Relaxed crystal structures

K2SnCl6 (P21/c), relaxed in r2SCAN:
{"group": "P2_1/c", "cell": {"a": 7.083, "b": 7.253, "c": 12.207, "beta": 124.94}, "sites": [["K", "4e", 0.2659, 0.0561, 0.7509], ["Sn", "2a", 0, 0, 0], ["Cl", "4e", 0.1773, 0.005, 0.2406], ["Cl", "4e", 0.2239, 0.7234, 0.0287], ["Cl", "4e", 0.3118, 0.1959, 0.0336]]}

K2SnBr6 (P21/c), relaxed in r2SCAN:
{"group": "P2_1/c", "cell": {"a": 7.457, "b": 7.718, "c": 12.861, "beta": 124.91}, "sites": [["K", "4e", 0.2706, 0.0681, 0.7511], ["Sn", "2a", 0, 0, 0], ["Br", "4e", 0.1714, 0.0056, 0.2436], ["Br", "4e", 0.2251, 0.7175, 0.0323], ["Br", "4e", 0.3241, 0.1932, 0.0385]]}

Rb2SnBr6 (Fm-3m), relaxed in r2SCAN:
{"group": "Fm-3m", "cell": {"a": 10.762}, "sites": [["Rb", "8c", 0.25, 0.25, 0.25], ["Sn", "4a", 0, 0, 0], ["Br", "24e", 0.2436, 0, 0]]}

HfSn9O20 (C2/m), relaxed in r2SCAN:
{"group": "C2/m", "cell": {"a": 14.479, "b": 6.75, "c": 7.462, "beta": 92.31}, "sites": [["Hf", "2a", 0, 0, 0], ["Sn", "2c", 0, 0, 0.5], ["Sn", "4i", 0.2006, 0, 0.2009], ["Sn", "4i", 0.2005, 0, 0.7005], ["Sn", "4i", 0.4002, 0, 0.4001], ["Sn", "4i", 0.4003, 0, 0.9002], ["O", "4g", 0, 0.3068, 0], ["O", "4i", 0.0618, 0, 0.2571], ["O", "4i", 0.1401, 0, 0.9451], ["O", "4i", 0.2616, 0, 0.4558], ["O", "4i", 0.3391, 0, 0.1449], ["O", "4i", 0.4612, 0, 0.6552], ["O", "8j", 0.0999, 0.1941, 0.6019], ["O", "8j", 0.1993, 0.3055, 0.2005]]}
